Relaxed surfaces of Ti7MoN8 (Fm-3m)

Miller indices refer to the conventional cell with roughly a = 8.5 Å. A slab's termination, or an adsorbate's site, needn't be the most stable one. Unless it was free, the lattice is the bulk crystal's, which may come from another functional.

A (100) slab with Cl added as an adsorbate (ClMo2N16Ti14), relaxed in RPBE with the first 16 atoms held:
33
Lattice="6.0562 0 0 0 6.0562 0 0 0 21.1619" pbc="T T F"
N 0 0 5.979
N 3.028 0 6.111
N 0 3.028 6.111
N 3.028 3.028 6.148
Ti 1.487 1.487 6.275
Ti 4.57 1.487 6.275
Ti 1.487 4.57 6.275
Ti 4.57 4.57 6.275
Mo 0 0 8.28
Ti 3.028 0 8.28
N 1.541 1.541 8.28
N 4.515 1.541 8.28
Ti 0 3.028 8.28
Ti 3.028 3.028 8.28
N 1.541 4.515 8.28
N 4.515 4.515 8.28
N 3.028 3.028 10.346
N 0 0 10.478
N 3.029 0 10.469
Ti 1.56 1.559 10.452
Ti 4.497 1.56 10.453
N 0.001 3.028 10.469
Ti 1.561 4.496 10.453
Ti 4.497 4.496 10.454
Ti 3.029 -0.001 12.482
Ti 0 3.028 12.482
Mo 3.031 3.028 12.542
Ti 0.001 6.055 12.464
N 1.476 1.474 12.588
N 4.583 1.474 12.59
N 1.476 4.581 12.589
N 4.583 4.581 12.591
Cl 3.028 3.027 14.961

A (100) slab with Cl added as an adsorbate (ClMo2N16Ti14), relaxed in RPBE with the first 16 atoms held:
33
Lattice="6.0562 0 0 0 6.0562 0 0 0 21.1619" pbc="T T F"
N 0 0 5.979
N 3.028 0 6.111
N 0 3.028 6.111
N 3.028 3.028 6.148
Ti 1.487 1.487 6.275
Ti 4.57 1.487 6.275
Ti 1.487 4.57 6.275
Ti 4.57 4.57 6.275
Mo 0 0 8.28
Ti 3.028 0 8.28
N 1.541 1.541 8.28
N 4.515 1.541 8.28
Ti 0 3.028 8.28
Ti 3.028 3.028 8.28
N 1.541 4.515 8.28
N 4.515 4.515 8.28
N 3.028 3.004 10.343
Ti 1.504 1.501 10.425
Ti 4.553 1.501 10.425
N 3.028 0.001 10.461
N 0 3.025 10.463
Ti 1.529 4.527 10.487
Ti 4.527 4.527 10.487
N 0 6.043 10.477
Mo 3.028 3.138 12.39
Ti 3.028 0.052 12.47
Ti 0 2.981 12.471
N 1.511 1.523 12.55
N 4.545 1.523 12.55
N 1.491 4.576 12.643
N 4.566 4.576 12.643
Ti 0 5.967 12.782
Cl 0 0.1 15.102
